Relaxed structures: Fm-3m LaBi(100) on Pnna GeAsSe(001)

5 cells of LaBi(100) on 2 of GeAsSe(001), with [031] along [100]; the film is strained by −2.8% and −2.9% in the plane and +0.4% along its normal. The learned potential PET-MAD placed the film on the substrate, for up to three pairs of terminations. DFT then relaxed up to 6 Å on each side of the interface, with the rest of the substrate held and the rest of the film rigid, and the same atoms of each slab alone.

The interface (32 As, 20 Bi, 32 Ge, 20 La and 32 Se atoms), relaxed in r2SCAN+rVV10:
136
Lattice="10.1823 0 0 0 10.1889 0 0 0 48" pbc="T T F"
Se 4.739 1.583 6.966
Se 9.83 1.583 6.966
Se 2.9 8.609 6.963
Se 7.992 8.609 6.963
As 2.148 4.232 7.242
As 7.239 4.232 7.242
As 0.402 5.965 7.24
As 5.493 5.965 7.24
Ge 3.823 0 8.448
Ge 8.914 0 8.448
Ge 1.03 2.556 8.64
Ge 6.122 2.556 8.64
Ge 1.521 7.64 8.642
Ge 6.612 7.64 8.642
Ge 3.821 5.096 8.844
Ge 8.912 5.096 8.844
As 2.145 0.879 10.04
As 7.237 0.879 10.04
As 0.406 9.315 10.046
As 5.497 9.315 10.046
Se 4.718 3.491 10.32
Se 9.809 3.491 10.32
Se 2.925 6.698 10.319
Se 8.016 6.698 10.319
Se 2.181 3.502 12.943
Se 7.272 3.502 12.943
Se 0.365 6.687 12.943
Se 5.456 6.687 12.943
As 4.691 0.873 13.178
As 9.783 0.873 13.178
As 2.945 9.316 13.178
As 8.037 9.316 13.178
Ge 1.273 5.094 14.428
Ge 6.364 5.094 14.428
Ge 3.595 2.547 14.604
Ge 8.687 2.547 14.604
Ge 4.041 7.642 14.604
Ge 9.133 7.642 14.604
Ge 1.273 0 14.779
Ge 6.364 0 14.779
As 4.691 4.222 16.03
As 9.783 4.222 16.03
As 2.945 5.967 16.03
As 8.037 5.967 16.03
Se 2.181 1.592 16.265
Se 7.272 1.592 16.265
Se 0.365 8.597 16.265
Se 5.456 8.597 16.265
Se 4.726 1.592 18.864
Se 9.818 1.592 18.864
Se 2.91 8.597 18.864
Se 8.002 8.597 18.864
As 2.146 4.222 19.099
As 7.237 4.222 19.099
As 0.4 5.967 19.099
As 5.491 5.967 19.099
Ge 3.818 0 20.35
Ge 8.909 0 20.35
Ge 1.05 2.547 20.526
Ge 6.141 2.547 20.526
Ge 1.496 7.642 20.526
Ge 6.587 7.642 20.526
Ge 3.818 5.094 20.701
Ge 8.909 5.094 20.701
As 2.146 0.873 21.952
As 7.237 0.873 21.952
As 0.4 9.316 21.952
As 5.491 9.316 21.952
Se 4.726 3.502 22.187
Se 9.818 3.502 22.187
Se 2.91 6.687 22.187
Se 8.002 6.687 22.187
Se 2.094 3.557 24.608
Se 5.546 6.64 24.606
As 4.756 0.81 24.906
As 2.884 9.385 24.907
Se 7.343 3.442 24.993
Se 0.299 6.755 24.992
As 9.725 0.937 25.231
As 8.1 9.259 25.231
Ge 3.673 2.646 26.142
Ge 3.969 7.551 26.142
Ge 1.205 4.988 26.274
Ge 6.436 5.21 26.272
Ge 1.357 0.065 26.673
Ge 6.284 10.132 26.672
Ge 8.601 2.488 26.769
Ge 9.224 7.708 26.768
As 4.698 4.245 27.725
As 2.945 5.951 27.727
Se 2.409 1.772 27.975
As 9.786 4.231 28.046
As 8.037 5.967 28.045
Se 5.233 8.423 27.974
Se 7.174 1.371 28.436
Se 0.47 8.821 28.435
La 4.832 2.062 30.88
La 2.818 8.119 30.87
La 8.916 10.186 30.985
Bi 7.909 3.119 31.104
Bi 3.825 5.091 31.115
Bi 9.924 7.064 31.102
Bi 1.777 0.956 31.182
La 0.786 4.018 31.183
La 6.865 6.164 31.184
Bi 5.873 9.225 31.182
Bi 4.842 2.04 34.331
Bi 2.809 8.141 34.329
La 1.796 0.996 34.437
La 7.888 3.045 34.427
Bi 0.769 4.066 34.438
La 3.824 5.091 34.43
Bi 6.881 6.115 34.439
La 9.945 7.136 34.424
La 5.854 9.186 34.438
Bi 8.916 10.185 34.374
Bi 1.788 1.017 37.732
Bi 7.897 3.055 37.732
Bi 3.824 5.092 37.732
Bi 9.933 7.13 37.732
Bi 5.86 9.168 37.732
La 4.844 2.033 37.761
La 0.771 4.071 37.761
La 6.881 6.109 37.761
La 2.808 8.147 37.761
La 8.917 10.184 37.761
La 1.788 1.012 40.948
La 7.897 3.05 40.948
La 3.825 5.088 40.948
La 9.934 7.126 40.948
La 5.861 9.164 40.948
Bi 4.844 2.033 41.084
Bi 0.771 4.071 41.084
Bi 6.881 6.109 41.084
Bi 2.808 8.146 41.084
Bi 8.917 10.184 41.084

The strained slab of Fm-3m LaBi(100) alone (20 Bi and 20 La atoms), relaxed in r2SCAN+rVV10:
40
Lattice="10.1823 0 0 0 10.1889 0 0 0 23.04" pbc="T T F"
Bi 1.794 1.008 6.459
Bi 7.903 3.046 6.459
Bi 3.83 5.083 6.459
Bi 9.939 7.121 6.459
Bi 5.867 9.159 6.459
La 4.848 2.027 6.628
La 0.775 4.064 6.628
La 6.885 6.102 6.628
La 2.812 8.14 6.628
La 8.921 10.178 6.628
La 1.793 1.006 9.849
La 7.902 3.044 9.849
La 3.829 5.082 9.849
La 9.939 7.119 9.849
La 5.866 9.157 9.849
Bi 4.848 2.024 9.886
Bi 0.775 4.062 9.886
Bi 6.884 6.1 9.886
Bi 2.811 8.138 9.886
Bi 8.921 10.175 9.886
Bi 1.793 1.004 13.177
La 4.849 2.02 13.207
Bi 7.902 3.041 13.177
La 0.776 4.058 13.207
Bi 3.829 5.079 13.177
La 6.886 6.096 13.207
Bi 9.939 7.117 13.177
La 2.813 8.133 13.207
Bi 5.866 9.155 13.177
La 8.922 10.171 13.207
La 1.793 0.999 16.393
La 7.903 3.037 16.393
La 3.83 5.075 16.393
La 9.939 7.113 16.393
La 5.866 9.15 16.393
Bi 4.849 2.02 16.529
Bi 0.777 4.058 16.529
Bi 6.886 6.096 16.529
Bi 2.813 8.133 16.529
Bi 8.922 10.171 16.529
